Relaxed structures from a DFT study of these cases:
- MoO2Cl2 adsorbed on a full inhibitor layer of aniline (bound by aniline → C6H6N* + ½ H2; 2.0 per nm²), less one molecule per cell, on bare W(110)
- the reaction MoO2Cl2 → MoO2Cl* + Cl* at a full inhibitor layer of aniline (bound by aniline → C6H6N* + ½ H2; 2.0 per nm²), less one molecule per cell, on bare W(110)
- the reaction MoO2Cl2 → MoO2Cl* + Cl* at a full inhibitor layer of aniline (bound by aniline → C6H6N* + ½ H2; 2.0 per nm²) on bare W(110)
- MoO2Cl2 adsorbed on a full inhibitor layer of aniline (bound by aniline → C6H6N* + ½ H2; 2.0 per nm²) on bare W(110)

They can include metastable forms and reference structures, such as a clean host or a free molecule. Learned potentials proposed many of the starting structures, and made any amorphous part.

A slab (C12Cl2H12MoN2O2W84), relaxed in r2SCAN+rVV10 with the first 42 atoms held:
115
Lattice="12.9382 0 0 -5.9863 11.47 0 0 0 22.5" pbc="T T F"
W 3.862 0.273 6
W 11.586 0.819 6
W 6.373 1.365 6
W 1.159 1.912 6
W 8.883 2.458 6
W 3.669 3.004 6
W -1.545 3.55 6
W 6.179 4.096 6
W 0.965 4.643 6
W 8.69 5.189 6
W 3.476 5.735 6
W -1.738 6.281 6
W 5.986 6.827 6
W 0.772 7.374 6
W 8.497 7.92 6
W 3.283 8.466 6
W -1.931 9.012 6
W 5.793 9.558 6
W 0.579 10.104 6
W -4.635 10.651 6
W 3.09 11.197 6
W 0 0 8.235
W 7.724 0.546 8.235
W 2.51 1.092 8.235
W 10.235 1.639 8.235
W 5.021 2.185 8.235
W -0.193 2.731 8.235
W 7.531 3.277 8.235
W 2.317 3.823 8.235
W 10.042 4.37 8.235
W 4.828 4.916 8.235
W -0.386 5.462 8.235
W 7.338 6.008 8.235
W 2.124 6.554 8.235
W -3.09 7.101 8.235
W 4.635 7.647 8.235
W -0.579 8.193 8.235
W 7.145 8.739 8.235
W 1.931 9.285 8.235
W -3.283 9.832 8.235
W 4.441 10.378 8.235
W -0.772 10.924 8.235
W 6.375 1.348 10.443
W 8.869 2.473 10.439
W -1.571 3.531 10.45
W 0.95 4.633 10.447
W 8.693 5.211 10.446
W -1.709 6.272 10.426
W 0.788 7.392 10.446
W 3.851 0.27 10.485
W 11.584 0.826 10.475
W 1.167 1.903 10.492
W 3.685 3.015 10.505
W 6.183 4.085 10.457
W 3.475 5.733 10.483
W 5.989 6.832 10.507
W 8.498 7.949 10.475
W 3.294 8.475 10.482
W -1.929 8.994 10.502
W 5.79 9.576 10.507
W 0.574 10.085 10.474
W -4.652 10.648 10.49
W 3.091 11.207 10.481
W 7.504 3.263 12.52
W -0.403 5.402 12.521
W 7.688 0.527 12.617
W 7.403 5.989 12.643
W 2.071 6.596 12.622
W -3.044 7.027 12.603
W 1.942 9.299 12.63
W -0.733 10.889 12.584
W 12.931 0.006 12.745
W 2.54 1.089 12.693
W 10.155 1.652 12.684
W 5.022 2.159 12.689
W -0.181 2.734 12.728
W 2.241 3.931 12.714
W 10.091 4.377 12.666
W 4.63 7.628 12.654
W 4.444 10.372 12.683
W 4.981 4.906 12.786
W -0.555 8.163 12.753
W 7.146 8.675 12.782
W -3.295 9.937 12.798
O -1.822 7.628 14.189
N 3.75 1.806 14.403
N 9.978 3.159 14.412
C 2.677 5.41 14.573
C 4.054 6.027 14.583
C 10.943 2.186 14.721
C 3.801 3.212 14.655
O -3.302 9.724 14.738
C 10.452 0.825 14.812
C 2.561 3.955 14.823
Mo -3.82 7.93 14.779
C 5.457 11.22 14.753
C 0.321 1.431 14.909
C -0.593 2.55 14.886
H 9.122 3.034 14.944
C 5.077 3.82 14.948
H 4.092 7.079 14.916
C 12.837 0.069 14.967
C 5.192 5.231 15.017
H 4.111 1.209 15.141
H 1.901 5.99 15.088
H 5.146 10.244 15.13
H 1.335 1.619 15.238
H 9.521 0.641 15.337
H 5.902 3.192 15.268
Cl 6.789 8.404 15.29
H -5.412 10.816 15.399
H -0.366 3.442 15.46
H 6.064 5.699 15.457
H 1.843 3.596 15.553
Cl 9.006 6.091 16.245

A slab (C12Cl2H12MoN2O2W84), relaxed in r2SCAN+rVV10 with the first 42 atoms held:
115
Lattice="12.9382 0 0 -5.9863 11.47 0 0 0 22.5" pbc="T T F"
W 3.862 0.273 6
W 11.586 0.819 6
W 6.373 1.365 6
W 1.159 1.912 6
W 8.883 2.458 6
W 3.669 3.004 6
W -1.545 3.55 6
W 6.179 4.096 6
W 0.965 4.643 6
W 8.69 5.189 6
W 3.476 5.735 6
W -1.738 6.281 6
W 5.986 6.827 6
W 0.772 7.374 6
W 8.497 7.92 6
W 3.283 8.466 6
W -1.931 9.012 6
W 5.793 9.558 6
W 0.579 10.104 6
W -4.635 10.651 6
W 3.09 11.197 6
W 0 0 8.235
W 7.724 0.546 8.235
W 2.51 1.092 8.235
W 10.235 1.639 8.235
W 5.021 2.185 8.235
W -0.193 2.731 8.235
W 7.531 3.277 8.235
W 2.317 3.823 8.235
W 10.042 4.37 8.235
W 4.828 4.916 8.235
W -0.386 5.462 8.235
W 7.338 6.008 8.235
W 2.124 6.554 8.235
W -3.09 7.101 8.235
W 4.635 7.647 8.235
W -0.579 8.193 8.235
W 7.145 8.739 8.235
W 1.931 9.285 8.235
W -3.283 9.832 8.235
W 4.441 10.378 8.235
W -0.772 10.924 8.235
W 3.857 0.293 10.47
W 11.596 0.814 10.473
W 6.382 1.332 10.455
W 1.168 1.903 10.508
W 8.863 2.463 10.464
W 3.676 3.014 10.482
W -1.574 3.534 10.468
W 6.176 4.087 10.456
W 0.938 4.647 10.45
W 8.684 5.191 10.472
W 3.458 5.734 10.469
W -1.75 6.278 10.471
W 5.975 6.813 10.48
W 0.766 7.386 10.464
W 8.499 7.91 10.461
W 3.307 8.454 10.464
W -1.926 9.025 10.478
W 5.801 9.564 10.49
W 0.585 10.103 10.47
W -4.616 10.658 10.476
W 3.107 11.195 10.474
W 5.024 2.168 12.62
W 7.485 3.323 12.574
W -0.449 5.376 12.579
W 7.378 5.991 12.622
W -3.057 7.084 12.635
W 7.193 8.663 12.602
W 1.996 9.339 12.606
W -3.278 9.818 12.595
W 7.668 0.512 12.731
W 2.566 1.094 12.709
W 10.193 1.622 12.652
W 2.194 3.912 12.692
W 10.082 4.363 12.739
W 4.81 4.904 12.696
W 2.12 6.586 12.75
W 4.684 7.619 12.656
W -0.574 8.125 12.677
W 4.485 10.363 12.704
W -0.814 10.915 12.729
W -0.195 2.688 12.755
W -5.927 11.423 12.76
O 1.047 8.1 14.024
N 3.828 2.147 14.347
N 10.043 3.023 14.409
C 3.654 3.576 14.561
C 10.525 0.678 14.743
Cl 7.11 2.041 14.722
C 11.034 2.05 14.657
Mo 0.78 10.034 14.721
O -0.844 10.914 14.727
C 5.531 11.069 14.744
C 2.275 3.965 14.842
C 1.988 5.392 14.83
C 0.403 1.281 14.884
C -0.513 2.418 14.892
C 4.737 4.5 14.888
C 4.429 5.9 14.871
C 3.047 6.373 14.874
H 9.204 2.857 14.959
C 6.919 11.392 14.982
H 4.171 1.602 15.138
H 5.211 10.099 15.134
H 1.418 1.459 15.225
H 1.028 5.689 15.248
H 9.61 0.514 15.305
H 5.665 4.143 15.311
H 5.181 6.57 15.28
H 2.843 7.304 15.392
H -5.359 10.663 15.43
H -0.318 3.26 15.55
H 1.701 3.323 15.494
Cl 2.254 10.082 16.522
